Relaxed surfaces of BaAgAs (P-6m2)

Miller indices refer to the conventional cell with roughly a = 4.5 Å, c = 4.6 Å. A slab's termination, or an adsorbate's site, needn't be the most stable one. Unless it was free, the lattice is the bulk crystal's, which may come from another functional.

A (11-22) slab (10 Ag, 10 As and 10 Ba atoms), relaxed in r2SCAN:
30
Lattice="6.5004 0 0 0 7.9456 0 0 0 30.4258" pbc="T T F"
As 1.828 2.652 7.965
Ba 4.88 3.776 7.968
Ag 1.377 5.106 8.22
As 6.347 6.721 9.416
Ba 3.211 0.059 9.502
Ag 0.068 1.379 9.45
Ag 4.882 5.311 11.107
As 4.918 2.661 11.168
Ba 1.652 3.959 11.248
Ba 0.011 0.028 12.736
As 3.253 6.649 12.739
Ag 3.275 1.337 12.782
As 1.688 2.674 14.441
Ba 4.911 4.003 14.391
Ag 1.661 5.331 14.414
Ba 3.285 0.03 16.035
Ag 0.035 1.359 16.012
As 0.007 6.647 15.985
Ag 4.922 5.31 17.644
As 4.944 2.676 17.686
Ba 1.685 4.001 17.69
Ba 0.044 7.932 19.178
Ag 3.314 1.339 19.319
As 3.278 6.634 19.257
Ba 4.985 4.031 20.924
As 1.849 2.748 21.009
Ag 1.628 5.352 20.975
Ag 0.319 1.133 22.206
As 6.368 6.625 22.461
Ba 3.316 7.749 22.458

A (11-22) slab (20 Ag, 20 As and 20 Ba atoms), relaxed in r2SCAN:
60
Lattice="6.5004 0 0 0 15.8911 0 0 0 32.0509" pbc="T T F"
As 1.858 10.549 7.965
Ba 4.932 11.606 7.959
Ag 1.441 12.994 8.177
As 6.349 14.609 9.308
Ba 3.311 7.883 9.452
Ag 0.154 9.24 9.511
Ba 3.095 15.775 9.63
Ag 6.149 1.195 9.733
As 0.179 6.678 9.667
As 4.734 2.758 11.08
Ba 1.6 4.143 11.097
Ag 4.924 5.379 11.069
Ag 4.895 13.253 11.104
As 4.945 10.618 11.161
Ba 1.673 11.825 11.242
Ag 3.237 1.375 12.748
As 3.236 14.603 12.73
Ba 6.498 0.032 12.846
As 3.3 6.642 12.793
Ba 0.02 7.983 12.767
Ag 3.294 9.266 12.763
As 1.636 2.698 14.371
Ba 4.893 4.059 14.362
Ag 1.643 5.343 14.388
As 1.692 10.624 14.44
Ba 4.916 11.92 14.391
Ag 1.664 13.269 14.421
Ba 3.289 0.067 16.025
Ag 0.039 1.406 16.025
As 0.039 6.643 16.025
Ba 3.289 7.966 16.025
Ag 0.039 9.286 16.025
As 0.039 14.621 16.025
As 4.886 10.624 17.611
Ag 4.914 13.269 17.63
As 4.942 2.698 17.68
Ba 1.685 4.059 17.688
Ag 4.934 5.343 17.663
Ba 1.661 11.92 17.66
Ba 0.079 0.032 19.205
Ag 3.341 1.375 19.303
As 3.277 6.642 19.258
Ba 0.057 7.983 19.284
Ag 3.284 9.266 19.287
As 3.341 14.603 19.321
Ba 4.905 11.825 20.809
As 1.633 10.618 20.89
Ag 1.683 13.253 20.947
As 1.844 2.758 20.971
Ba 4.978 4.143 20.954
Ag 1.653 5.379 20.982
Ag 0.428 1.195 22.318
As 6.398 6.678 22.384
Ba 3.483 15.775 22.421
Ag 6.424 9.24 22.54
Ba 3.267 7.883 22.599
As 0.228 14.609 22.743
Ag 5.137 12.994 23.874
As 4.72 10.549 24.086
Ba 1.645 11.606 24.092

A (10-11) slab (5 Ag, 5 As and 5 Ba atoms), relaxed in r2SCAN with the first 3 atoms held:
15
Lattice="4.5874 0 0 2.2937 6.0823 0 0 0 28.8357" pbc="T T F"
Ag 4.587 1.771 13.916
Ba 2.294 4.38 14.418
As 2.294 0.906 14.919
Ag 2.294 0.71 8.132
Ba 4.587 3.375 8.476
As 2.294 5.94 8.693
Ag 2.294 4.344 10.852
Ba 2.294 0.883 11.493
As 4.587 3.466 11.832
Ag 4.587 5.295 16.962
Ba 4.587 1.85 17.468
As 2.294 4.425 17.884
Ag 2.294 2.684 19.972
Ba 4.587 5.334 20.532
As 4.587 1.78 20.749

A (0001) slab (6 Ag, 6 As and 6 Ba atoms), relaxed in r2SCAN:
18
Lattice="4.5874 0 0 0 7.9456 0 0 0 29.6167" pbc="T T F"
Ba 0 7.831 8.336
As 2.294 1.338 9.984
Ag 0 2.767 10.035
Ag 2.294 6.558 10.305
As 0 5.335 10.382
Ba 0 0.039 12.536
Ba 2.294 3.937 12.456
As 2.294 1.327 14.74
Ag 0 2.652 14.818
Ag 2.294 6.625 14.799
As 0 5.3 14.877
Ba 2.294 4.011 17.081
Ba 0 7.91 17.16
As 2.294 1.362 19.235
Ag 0 2.585 19.311
As 0 5.31 19.633
Ag 2.294 6.739 19.582
Ba 2.294 3.858 21.281

A (10-12) slab (8 Ag, 8 As and 8 Ba atoms), relaxed in r2SCAN with the first 10 atoms held:
24
Lattice="4.5874 0 0 0 9.1839 0 0 0 31.0742" pbc="T T F"
As 0 1.173 12.549
Ba 0 4.619 13.213
Ag 0 8.065 13.877
As 2.294 6.92 14.541
Ba 2.294 1.182 15.205
Ag 2.294 4.628 15.869
As 0 3.483 16.533
Ba 0 6.929 17.197
Ag 0 1.191 17.861
As 2.294 0.046 18.526
Ag 2.294 8.45 7.901
As 0 8.225 8.804
Ba 0 2.281 9.333
Ag 0 5.769 9.734
As 2.294 4.52 10.484
Ba 2.294 7.986 11.189
Ag 2.294 2.315 11.897
Ba 2.294 3.49 19.128
Ag 2.294 7.002 19.947
As 0 5.964 20.828
Ba 0 0.164 21.172
Ag 0 3.385 21.788
As 2.294 2.265 22.315
Ba 2.294 5.355 23.014
